Relaxed surfaces of Sr4Mg3Al5 (P63/mmc)

Miller indices refer to the conventional cell with roughly a = 6.0 Å, c = 20.0 Å. A slab's termination, or an adsorbate's site, needn't be the most stable one. Unless it was free, the lattice is the bulk crystal's, which may come from another functional.

A (20-21) slab (50 Al, 30 Mg and 40 Sr atoms), relaxed in r2SCAN+rVV10 with the first 58 atoms held:
120
Lattice="6.0358 0 0 3.0179 39.9394 0 0 0 30.6819" pbc="T T F"
Al 3.018 31.989 12.12
Sr 3.018 7.126 12.353
Mg 6.036 9.13 12.618
Al 6.036 21.947 12.552
Mg 4.527 29.099 12.618
Mg 7.545 29.099 12.618
Al 3.018 36.252 12.683
Sr 3.018 11.134 12.882
Al 6.036 26.21 13.115
Sr 6.036 2.258 13.468
Sr 3.018 16.939 13.649
Al 3.018 3.998 13.674
Al 4.506 23.963 13.709
Al 7.565 23.963 13.709
Sr 6.036 5.732 13.927
Mg 6.036 18.944 13.913
Sr 6.036 32.155 13.9
Mg 4.527 38.913 13.913
Mg 7.545 38.913 13.913
Al 1.529 13.924 14.117
Al 4.506 13.924 14.117
Sr 3.018 20.948 14.178
Al 3.018 33.889 14.153
Sr 6.036 35.629 14.358
Al 6.036 11.677 14.711
Sr 3.018 26.753 14.944
Al 3.018 1.635 15.143
Mg 1.509 8.788 15.209
Mg 4.527 8.788 15.209
Mg 6.036 28.757 15.209
Al 6.036 15.94 15.274
Sr 3.018 30.762 15.473
Al 3.018 5.898 15.706
Sr 6.036 21.885 16.059
Sr 3.018 36.567 16.24
Al 1.488 3.651 16.3
Al 4.547 3.651 16.3
Al 3.018 23.626 16.265
Sr 3.018 11.843 16.491
Mg 1.509 18.602 16.504
Mg 4.527 18.602 16.504
Sr 6.036 25.36 16.518
Mg 6.036 38.571 16.504
Al 6.036 13.577 16.744
Al 4.506 33.552 16.708
Al 7.565 33.552 16.708
Sr 6.036 0.636 16.769
Sr 3.018 15.318 16.949
Al 6.036 31.305 17.302
Sr 6.036 6.441 17.535
Al 3.018 21.263 17.734
Mg 3.018 8.446 17.8
Mg 4.527 28.415 17.8
Mg 7.545 28.415 17.8
Al 6.036 35.568 17.865
Sr 6.036 10.45 18.064
Al 3.018 25.526 18.297
Sr 3.018 1.574 18.65
Sr 6.035 12.02 7.708
Sr 3.017 2.799 8.351
Sr 6.035 17.403 8.418
Sr 3.017 6.49 8.638
Al 6.035 4.6 8.662
Al 1.519 14.563 9.193
Al 4.515 14.563 9.193
Al 3.015 12.321 9.615
Mg 1.514 9.505 9.889
Mg 4.522 9.504 9.89
Al 6.034 2.291 10.141
Al 3.017 16.621 10.172
Sr 6.038 31.571 10.296
Al 6.037 6.629 10.579
Sr 3.021 22.503 10.78
Sr 6.035 37.11 10.847
Al 1.544 4.347 11.074
Al 4.491 4.348 11.072
Mg 1.514 19.264 11.186
Mg 4.52 19.263 11.185
Al 6.037 24.282 11.231
Mg 3.02 39.345 11.197
Sr 3.016 26.146 11.25
Sr 6.036 12.454 11.368
Al 3.017 14.244 11.642
Sr 3.018 1.285 11.654
Al 4.519 34.212 11.706
Al 7.554 34.212 11.705
Sr 6.036 16.039 11.843
Al 4.511 23.303 18.679
Al 7.56 23.302 18.679
Al 6.036 3.328 18.808
Sr 6.035 16.279 18.833
Sr 3.018 5.123 19.083
Mg 3.016 18.395 19.117
Sr 3.017 31.35 19.196
Al 6.035 33.225 19.176
Mg 4.554 38.215 19.153
Mg 7.518 38.216 19.155
Al 1.498 13.207 19.373
Al 4.537 13.206 19.373
Sr 6.034 20.436 19.657
Sr 3.018 35.02 19.677
Al 3.019 10.893 19.8
Al 6.037 0.956 20.34
Sr 6.035 25.807 20.29
Mg 3.018 27.751 20.291
Al 3.019 15.27 20.447
Mg 1.541 8.089 20.453
Mg 4.497 8.088 20.452
Al 6.037 5.229 20.895
Al 1.506 3.01 21.263
Al 4.532 3.01 21.261
Al 3.017 12.825 21.739
Mg 1.555 17.666 21.651
Mg 4.479 17.666 21.651
Mg 3.02 38.239 21.707
Sr 6.035 10.969 21.799
Sr 3.019 0.191 22.193
Sr 6.036 14.575 22.232
Sr 3.018 5.479 22.889
Mg 6.036 7.412 22.908

A (10-16) slab (40 Al, 24 Mg and 32 Sr atoms), relaxed in r2SCAN+rVV10 with the first 43 atoms held:
96
Lattice="6.0358 0 0 0 37.0888 0 0 0 26.0833" pbc="T T F"
Al 1.529 18.357 10.949
Al 4.506 18.357 10.949
Sr 3.018 21.512 11.029
Sr 3.018 5.069 11.093
Sr 0 23.613 11.093
Al 0 3.18 11.366
Mg 1.509 8.358 11.408
Mg 4.527 8.358 11.408
Al 3.018 13.536 11.45
Mg 1.509 26.902 11.408
Mg 4.527 26.902 11.408
Sr 0 11.647 11.722
Sr 3.018 30.192 11.722
Sr 0 32.293 11.786
Al 1.488 35.448 11.866
Al 4.547 35.448 11.866
Sr 3.018 1.495 11.959
Al 3.018 16.177 12.325
Al 0 20.251 12.296
Mg 0 6.148 12.803
Mg 3.018 24.692 12.803
Al 0 29.133 13.31
Al 3.018 33.208 13.28
Sr 3.018 10.801 13.646
Al 1.488 13.937 13.739
Al 4.547 13.937 13.739
Sr 0 17.092 13.819
Sr 0 0.649 13.884
Sr 3.018 19.193 13.884
Mg 1.509 3.938 14.198
Mg 4.527 3.938 14.198
Al 0 9.116 14.24
Mg 1.509 22.482 14.198
Mg 4.527 22.482 14.198
Al 3.018 35.849 14.156
Sr 3.018 7.227 14.512
Sr 0 25.772 14.512
Sr 3.018 27.873 14.576
Al 1.529 31.028 14.657
Al 4.506 31.028 14.657
Sr 0 34.163 14.749
Al 0 11.757 15.115
Al 3.018 15.831 15.086
Al 0 0.907 7.944
Sr 3.018 19.666 7.889
Al 3.018 4.861 7.997
Sr 0 9.473 8.127
Sr 0 25.638 8.1
Al 1.53 22.66 8.313
Al 4.506 22.66 8.313
Sr 3.018 28.222 8.303
Al 0 18.001 8.718
Mg 1.536 31.514 8.66
Mg 4.499 31.514 8.66
Al 3.018 7.477 8.761
Mg 1.552 12.785 8.781
Mg 4.484 12.785 8.781
Sr 3.018 36.847 8.759
Sr 0 5.751 8.912
Sr 3.018 16.065 8.852
Sr 0 34.695 8.876
Al 1.552 2.758 9.074
Al 4.484 2.758 9.074
Al 0 20.59 9.486
Al 3.018 24.703 9.475
Mg 3.018 10.361 9.774
Mg 0 29.141 10.004
Al 3.018 33.596 10.494
Al 0 0.521 10.607
Sr 0 15.246 10.864
Mg 0 20.29 15.579
Mg 3.018 1.835 15.792
Al 3.018 24.696 16.142
Al 0 28.814 16.125
Al 1.563 9.502 16.535
Al 4.473 9.502 16.535
Sr 3.018 33.295 16.64
Sr 0 6.511 16.677
Al 3.018 4.769 16.812
Sr 0 14.674 16.786
Sr 3.018 12.514 16.903
Mg 1.51 17.971 16.945
Mg 4.525 17.971 16.945
Al 0 31.43 16.883
Mg 1.532 36.53 16.943
Mg 4.504 36.53 16.943
Sr 3.018 21.226 17.292
Al 1.527 26.746 17.301
Al 4.509 26.746 17.301
Sr 0 2.788 17.474
Sr 0 23.777 17.531
Al 3.018 7.379 17.604
Al 0 11.296 17.738
Sr 3.018 29.748 17.725
Mg 0 34.084 18.227
Mg 3.018 15.843 18.344

A (10-14) slab (30 Al, 18 Mg and 24 Sr atoms), relaxed in r2SCAN+rVV10 with the first 28 atoms held:
72
Lattice="6.0358 0 0 0 28.7945 0 0 0 26.9084" pbc="T T F"
Sr 0 18.341 11.583
Sr 0 8.884 11.732
Mg 3.018 13.612 11.657
Mg 3.018 28.01 11.657
Al 0 23.554 12.02
Al 1.529 5.79 12.248
Al 4.506 5.79 12.248
Al 3.018 16.802 12.492
Sr 3.018 2.679 12.781
Al 3.018 19.563 12.839
Sr 0 0.605 13.125
Sr 0 15.002 13.125
Mg 1.509 11.714 13.454
Mg 4.527 11.714 13.454
Mg 1.509 26.112 13.454
Mg 4.527 26.112 13.454
Sr 3.018 8.427 13.783
Sr 3.018 22.824 13.783
Al 0 3.866 14.069
Sr 0 20.75 14.127
Al 0 6.627 14.416
Al 1.488 17.639 14.66
Al 4.547 17.639 14.66
Al 3.018 28.669 14.888
Sr 3.018 14.545 15.177
Sr 3.018 5.088 15.325
Mg 0 9.817 15.251
Mg 0 24.214 15.251
Al 3.018 7.44 7.883
Sr 3.018 22.141 7.946
Mg 0 2.967 8.092
Mg 0 17.71 8.165
Sr 0 6.473 8.879
Al 1.618 9.393 8.913
Al 4.417 9.393 8.913
Al 0 20.556 8.976
Al 0 23.278 9.288
Sr 3.018 4.4 9.396
Sr 3.018 18.797 9.548
Mg 1.504 1.181 9.882
Mg 4.532 1.181 9.882
Mg 1.526 15.587 9.872
Mg 4.51 15.587 9.872
Sr 0 12.226 9.969
Sr 0 26.647 9.967
Al 3.018 7.624 10.619
Sr 3.018 24.497 10.622
Al 3.018 10.469 10.966
Al 1.542 21.459 11.047
Al 4.494 21.459 11.047
Al 0 3.703 11.255
Al 3.018 19.746 15.643
Al 1.489 1.99 15.875
Al 4.546 1.99 15.875
Al 0 12.988 15.951
Al 0 15.839 16.287
Sr 0 27.72 16.258
Mg 1.476 7.845 16.947
Mg 4.56 7.845 16.947
Sr 3.018 11.221 16.955
Mg 1.539 22.184 17.048
Mg 4.497 22.184 17.048
Sr 3.018 25.537 16.97
Sr 0 19.063 17.443
Sr 0 4.653 17.496
Al 3.018 0.113 17.606
Al 3.018 2.811 17.982
Al 1.397 14.09 18.004
Al 4.639 14.09 18.004
Sr 3.018 17.001 17.981
Sr 0 1.219 18.95
Al 0 16.072 19.01
